Relaxed structures from a DFT study of F on O's site in amorphous In-Zn oxide (In:Zn = 1:3)

They can include metastable forms and reference structures, such as a clean host or a free molecule. Learned potentials proposed many of the starting structures, and made any amorphous part.

A periodic cell (FIn18O80Zn54, charge +1), relaxed in r2SCAN:
153
Lattice="12.3486 0 0 0 12.3486 0 0 0 12.3486" pbc="T T T"
Zn 2.709 0.545 0.007
O 7.32 10.835 0.134
O 3.561 5.133 0.151
O 6.05 6.807 0.157
In 12.339 11.556 0.157
In 5.782 1.794 0.303
In 7.064 8.687 0.31
In 11.656 2.222 0.406
O 7.886 1.348 0.547
O 1.015 7.375 0.505
O 3.189 2.488 0.62
O 11.445 9.806 0.586
O 4.556 12.345 0.568
O 8.998 8.009 0.933
O 0.926 0.922 0.956
Zn 4.479 6.456 1.245
O 0.475 3.955 1.288
Zn 12.316 5.866 1.28
Zn 4.17 3.896 1.634
O 8.131 4.95 1.591
O 3.42 8.123 1.552
Zn 9.903 9.666 1.639
Zn 9.929 4.088 1.656
O 5.793 2.857 2.135
Zn 1.503 8.255 2.149
Zn 7.084 11.094 2.101
Zn 9.043 1.09 2.17
O 10.548 2.309 2.247
Zn 8.977 6.645 2.3
O 9.019 11.453 2.265
In 1.708 2.512 2.362
O 6.626 9.116 2.444
Zn 3.988 11.997 2.386
Zn 7.409 3.724 2.876
O 10.377 5.333 3.079
O 0.292 6.822 3.146
In 4.69 8.542 3.155
O 5.871 12.078 3.195
O 2.692 0.826 3.335
O 4.84 6.251 3.259
O 0.927 9.599 3.349
O 3.26 3.707 3.363
O 11.784 12.258 3.427
Zn 6.362 1.493 3.523
O 3.776 10.415 3.488
O 10.006 9.258 3.557
O 8.212 1.95 3.776
Zn 1.197 11.67 3.76
Zn 11.388 1.713 3.942
Zn 8.039 8.974 3.95
Zn 10.25 11.249 3.89
O 8.22 7.045 4.083
O 0.535 2.994 4.198
In 12.247 5.016 4.156
Zn 6.438 6.289 4.347
In 11.738 8.363 4.376
Zn 3.731 2.148 4.48
Zn 3.533 5.307 4.513
O 7.425 4.599 4.603
Zn 5.189 11.026 4.712
Zn 9.256 5.34 4.785
Zn 2.366 9.444 4.825
O 3.857 8.19 5.069
O 5.583 2.107 5.187
O 6.733 9.849 5.22
O 1.735 5.271 5.359
O 1.737 11.191 5.579
Zn 8.687 1.632 5.678
O 9.692 11.193 5.734
O 10.663 1.622 5.766
O 10.854 4.843 5.835
Zn 1.52 3.327 5.941
O 0.834 8.546 5.923
O 10.304 7.737 6.037
In 6.56 3.693 6.245
O 6.37 6.962 6.237
Zn 5.392 8.711 6.154
O 2.96 2.076 6.289
O 4.638 4.591 6.389
Zn 5.654 0.727 6.527
Zn 1.483 6.853 6.506
Zn 7.87 10.889 6.476
O 4.568 11.502 6.511
Zn 2.754 0.134 6.571
Zn 8.229 7.565 6.619
Zn 10.211 9.5 6.796
O 7.587 0.427 6.903
Zn 10.81 12.339 6.938
O 8.487 3.207 6.964
Zn 0.848 10.323 7.068
In 11.012 3.143 7.198
Zn 10.653 6.207 7.381
In 4.877 6.328 7.612
O 8.38 9.319 7.589
Zn 3.906 3.131 7.683
O 0.808 3.329 7.791
O 11.4 10.631 7.779
O 2.821 6.454 7.929
O 8.68 6.205 7.952
O 0.124 6.469 8.008
O 4.737 8.637 8.004
O 1.666 12.292 8.147
O 5.28 1.7 8.164
Zn 5 10.549 8.242
O 11.086 1.319 8.426
F 6.454 4.146 8.449
Zn 1.523 5.072 8.627
O 1.494 9.365 8.727
O 10.646 4.423 8.846
In 8.573 4.209 8.913
Zn 0.033 8.078 8.946
Zn 3.013 8.196 8.86
In 7.17 0.843 9.019
In 0.731 1.496 9.179
O 6.617 11.123 9.217
O 3.582 3.847 9.483
Zn 7.579 6.872 9.451
Zn 8.162 9.925 9.456
Zn 4.16 1.027 9.601
O 5.661 6.295 9.57
Zn 10.997 10.56 9.735
O 3.988 11.327 9.728
O 8.578 2.183 9.815
In 1.944 11.07 9.895
Zn 10.197 0.906 10.095
O 9.259 11.471 10.098
O 11.121 8.652 10.213
Zn 5.256 4.414 10.256
O 0.041 11.81 10.385
O 2.51 1.352 10.504
O 1.229 5.178 10.575
O 7.984 8.368 10.633
O 5.845 0.951 10.728
O 8.42 5.505 10.679
In 11.465 4.644 10.755
O 3.1 7.902 10.793
O 0.203 2.745 10.85
Zn 5.023 7.548 10.874
In 5.581 11.245 11.225
In 2.335 3.445 11.269
Zn 9.463 7.214 11.4
O 6.38 3.619 11.606
Zn 8.368 2.811 11.675
Zn 2.233 6.432 11.678
O 5.167 9.303 11.786
Zn 11.914 8.22 11.927
O 11.069 6.291 12.025
O 10.566 0.521 12.062
O 10.12 3.576 12.09
O 2.088 10.852 12.068
Zn 8.817 11.982 12.098
Zn 7.227 5.281 12.25
Zn 3.218 9.284 12.291

A periodic cell (FIn18O80Zn54, charge +1), relaxed in HSE06:
153
Lattice="12.3486 0 0 0 12.3486 0 0 0 12.3486" pbc="T T T"
Zn 2.693 0.55 0.015
O 7.319 10.831 0.125
In 12.341 11.55 0.12
O 3.577 5.141 0.163
O 6.069 6.818 0.153
In 5.832 1.764 0.315
In 7.073 8.692 0.298
In 11.655 2.202 0.408
O 7.911 1.331 0.546
O 1.016 7.362 0.5
O 4.554 0.022 0.568
O 3.108 2.502 0.62
O 11.463 9.81 0.587
O 8.991 8.002 0.936
O 0.9 0.894 0.972
Zn 4.482 6.486 1.222
O 0.432 3.947 1.309
Zn 12.314 5.867 1.278
O 3.415 8.146 1.542
Zn 4.167 3.863 1.595
O 8.137 4.921 1.595
Zn 9.924 9.648 1.644
Zn 9.941 4.067 1.663
O 5.779 2.826 2.134
Zn 1.489 8.265 2.132
Zn 7.092 11.09 2.093
Zn 9.052 1.078 2.178
O 10.557 2.291 2.248
Zn 8.951 6.625 2.3
O 9.027 11.439 2.262
In 1.69 2.525 2.357
O 6.623 9.119 2.428
Zn 4 12.046 2.402
Zn 7.386 3.717 2.882
O 10.366 5.324 3.086
In 4.687 8.586 3.119
O 4.831 6.288 3.232
O 0.278 6.813 3.157
O 5.886 12.08 3.192
O 2.695 0.87 3.334
O 3.237 3.741 3.325
O 0.92 9.594 3.347
O 3.777 10.441 3.471
O 11.782 12.265 3.504
Zn 6.373 1.487 3.55
O 10.017 9.25 3.564
O 8.218 1.952 3.777
Zn 1.2 11.684 3.77
Zn 8.035 8.961 3.942
Zn 10.244 11.239 3.894
Zn 11.392 1.727 3.96
O 8.195 7.037 4.075
O 0.533 3.019 4.2
In 12.215 5.014 4.156
Zn 3.392 5.445 4.307
Zn 6.412 6.282 4.369
In 11.745 8.361 4.374
Zn 3.734 2.217 4.481
O 7.4 4.595 4.608
Zn 5.192 11.025 4.704
Zn 9.236 5.333 4.778
Zn 2.363 9.456 4.807
O 3.859 8.202 5.016
O 5.585 2.13 5.192
O 6.727 9.842 5.215
O 1.73 5.305 5.322
O 1.753 11.195 5.581
Zn 8.69 1.645 5.689
O 9.672 11.212 5.737
O 10.66 1.649 5.786
O 10.848 4.839 5.836
Zn 1.54 3.356 5.932
O 0.834 8.549 5.912
O 10.304 7.751 6.025
Zn 5.373 8.698 6.139
O 2.966 2.096 6.286
In 6.573 3.701 6.271
O 6.351 6.962 6.25
Zn 5.646 0.748 6.529
O 4.707 4.552 6.539
Zn 1.484 6.862 6.509
Zn 7.855 10.899 6.47
O 4.581 11.51 6.502
Zn 2.76 0.15 6.565
Zn 8.209 7.572 6.652
Zn 10.189 9.518 6.779
O 7.575 0.44 6.912
Zn 10.82 12.346 6.929
O 8.479 3.225 6.964
Zn 0.859 10.317 7.057
In 11.037 3.151 7.209
Zn 10.649 6.221 7.353
In 4.872 6.329 7.632
O 8.371 9.329 7.588
Zn 3.925 3.118 7.718
O 0.811 3.34 7.78
O 11.41 10.628 7.753
O 2.818 6.456 7.928
O 8.685 6.193 7.956
O 0.115 6.48 7.995
O 4.733 8.644 7.992
O 5.264 1.662 8.188
Zn 5.002 10.56 8.242
O 1.685 12.316 8.153
O 11.106 1.324 8.426
F 6.508 4.051 8.569
Zn 1.49 5.09 8.63
O 1.513 9.379 8.725
In 8.603 4.199 8.918
O 10.66 4.402 8.864
Zn 0.052 8.093 8.932
Zn 3.022 8.199 8.864
In 7.146 0.855 9.018
In 0.731 1.494 9.181
O 6.618 11.136 9.227
O 3.593 3.802 9.537
Zn 7.582 6.844 9.467
Zn 8.155 9.924 9.46
Zn 4.154 1.011 9.635
O 5.665 6.28 9.569
Zn 11.014 10.55 9.712
O 3.992 11.312 9.743
O 8.578 2.159 9.807
In 1.95 11.087 9.882
Zn 10.193 0.889 10.079
O 9.281 11.445 10.103
O 11.146 8.649 10.204
Zn 5.278 4.387 10.268
O 0.049 11.806 10.366
O 2.491 1.332 10.508
O 1.222 5.162 10.58
O 7.984 8.356 10.631
O 5.854 0.942 10.743
O 8.427 5.484 10.686
In 11.468 4.625 10.773
O 3.116 7.882 10.79
O 0.206 2.736 10.855
Zn 5.04 7.544 10.873
In 5.583 11.245 11.226
In 2.323 3.429 11.252
Zn 9.454 7.19 11.413
O 6.391 3.599 11.644
Zn 8.379 2.799 11.665
Zn 2.241 6.416 11.679
O 5.179 9.308 11.777
Zn 11.914 8.218 11.924
O 11.072 6.28 12.017
O 2.084 10.85 12.043
O 10.58 0.512 12.051
O 10.132 3.558 12.092
Zn 8.827 11.969 12.083
Zn 7.227 5.272 12.262
Zn 3.224 9.284 12.261
